Relaxed surfaces of NaSr2Y3Ag3Te9 (Pnma)

Miller indices refer to the conventional cell with roughly a = 11.4 Å, b = 13.2 Å, c = 14.7 Å. A slab's termination, or an adsorbate's site, needn't be the most stable one. Unless it was free, the lattice is the bulk crystal's, which may come from another functional.

A (001) slab (12 Ag, 4 Na, 8 Sr, 36 Te and 12 Y atoms), relaxed in r2SCAN:
72
Lattice="11.452 0 0 0 13.0633 0 0 0 30.036" pbc="T T F"
Sr 2.73 1.025 8.389
Sr 2.73 5.507 8.389
Na 2.737 9.798 8.621
Te 0.474 3.266 9.132
Te 5.011 3.266 9.091
Te 0.478 7.642 9.208
Te 5.008 7.637 9.167
Te 0.478 11.953 9.208
Te 5.008 11.958 9.167
Te 8.472 1.084 9.943
Te 8.472 5.448 9.943
Te 8.472 9.798 9.959
Ag 2.759 3.266 10.798
Ag 2.756 7.624 10.884
Ag 2.756 11.971 10.884
Y 5.697 1.072 11.292
Y 11.239 1.067 11.338
Y 5.697 5.46 11.292
Y 11.239 5.465 11.338
Y 5.701 9.798 11.299
Y 11.23 9.798 11.355
Ag 8.489 3.266 11.661
Ag 8.497 7.619 11.686
Ag 8.497 11.976 11.686
Te 2.749 1.137 12.552
Te 2.749 5.395 12.552
Te 2.75 9.798 12.608
Te 6.286 3.266 13.379
Te 10.651 3.266 13.419
Te 6.259 7.616 13.395
Te 10.675 7.612 13.44
Te 6.259 11.979 13.395
Te 10.675 11.983 13.44
Na 8.458 9.798 14.804
Sr 8.446 1.039 14.895
Sr 8.446 5.493 14.895
Sr 3.006 7.57 15.141
Sr 3.006 12.025 15.141
Na 2.993 3.266 15.232
Te 0.777 1.08 16.596
Te 5.193 1.084 16.641
Te 5.193 5.448 16.641
Te 0.777 5.452 16.596
Te 0.801 9.798 16.617
Te 5.166 9.798 16.657
Te 8.702 3.266 17.428
Te 8.703 7.669 17.484
Te 8.703 11.926 17.484
Ag 2.955 1.087 18.35
Ag 2.955 5.445 18.35
Ag 2.963 9.798 18.375
Y 0.221 3.266 18.681
Y 5.751 3.266 18.737
Y 0.213 7.598 18.698
Y 5.754 7.604 18.744
Y 0.213 11.997 18.698
Y 5.754 11.991 18.744
Ag 8.696 1.092 19.152
Ag 8.696 5.44 19.152
Ag 8.693 9.798 19.238
Te 2.98 3.266 20.077
Te 2.98 7.615 20.093
Te 2.98 11.98 20.093
Te 10.974 1.11 20.828
Te 10.974 5.422 20.828
Te 6.444 1.106 20.869
Te 6.444 5.426 20.869
Te 6.441 9.798 20.945
Te 10.978 9.798 20.904
Na 8.715 3.266 21.415
Sr 8.722 7.556 21.647
Sr 8.722 12.039 21.647

A (100) slab (12 Ag, 4 Na, 8 Sr, 36 Te and 12 Y atoms), relaxed in r2SCAN with the first 24 atoms held:
72
Lattice="13.0633 0 0 0 14.9283 0 0 0 27.1636" pbc="T T F"
Te 1.075 1.609 11.532
Te 5.457 1.609 11.532
Te 9.798 1.575 11.533
Sr 1.04 7.61 13.384
Sr 5.492 7.61 13.384
Na 9.798 7.748 13.41
Te 1.157 12.546 13.43
Te 5.375 12.546 13.43
Te 9.798 12.511 13.426
Ag 3.266 10.73 13.462
Ag 7.55 10.81 13.469
Ag 12.045 10.81 13.469
Ag 1.019 3.346 13.695
Ag 5.513 3.346 13.695
Ag 9.798 3.266 13.702
Te 3.266 5.047 13.738
Te 7.689 5.082 13.733
Te 11.906 5.082 13.733
Sr 7.572 0.146 13.78
Sr 12.023 0.146 13.78
Na 3.266 0.284 13.753
Te 3.266 9.039 15.631
Te 7.607 9.074 15.632
Te 11.988 9.074 15.632
Te 9.798 9.657 7.435
Te 1.113 9.666 7.497
Te 5.419 9.666 7.497
Ag 3.266 11.197 8.038
Ag 7.615 11.154 8.047
Ag 11.98 11.154 8.047
Na 3.266 7.442 8.627
Sr 7.578 7.44 8.559
Sr 12.017 7.44 8.559
Te 9.798 5.178 9.431
Te 3.266 13.233 9.739
Te 7.604 13.228 9.724
Te 11.991 13.228 9.724
Te 1.108 5.424 9.828
Te 5.424 5.424 9.828
Y 1.103 11.198 10.482
Y 5.429 11.198 10.482
Y 9.798 11.24 10.474
Y 3.266 3.692 11.073
Y 7.618 3.716 11.051
Y 11.977 3.716 11.051
Te 3.266 9.058 11.27
Te 7.646 9.103 11.295
Te 11.949 9.103 11.295
Te 1.114 1.639 15.869
Te 5.418 1.639 15.869
Te 9.798 1.593 15.893
Y 1.087 11.18 16.112
Y 5.445 11.18 16.112
Y 9.798 11.156 16.091
Y 7.634 3.734 16.681
Y 11.961 3.734 16.681
Y 3.266 3.776 16.69
Te 7.64 12.889 17.336
Te 11.955 12.889 17.336
Te 1.072 5.764 17.439
Te 5.459 5.764 17.439
Te 9.798 5.769 17.425
Te 3.266 12.642 17.732
Na 9.798 14.906 18.537
Sr 1.046 14.904 18.605
Sr 5.485 14.904 18.605
Ag 1.084 3.69 19.116
Ag 5.448 3.69 19.116
Ag 9.798 3.733 19.126
Te 3.266 2.193 19.729
Te 7.645 2.202 19.667
Te 11.95 2.202 19.667
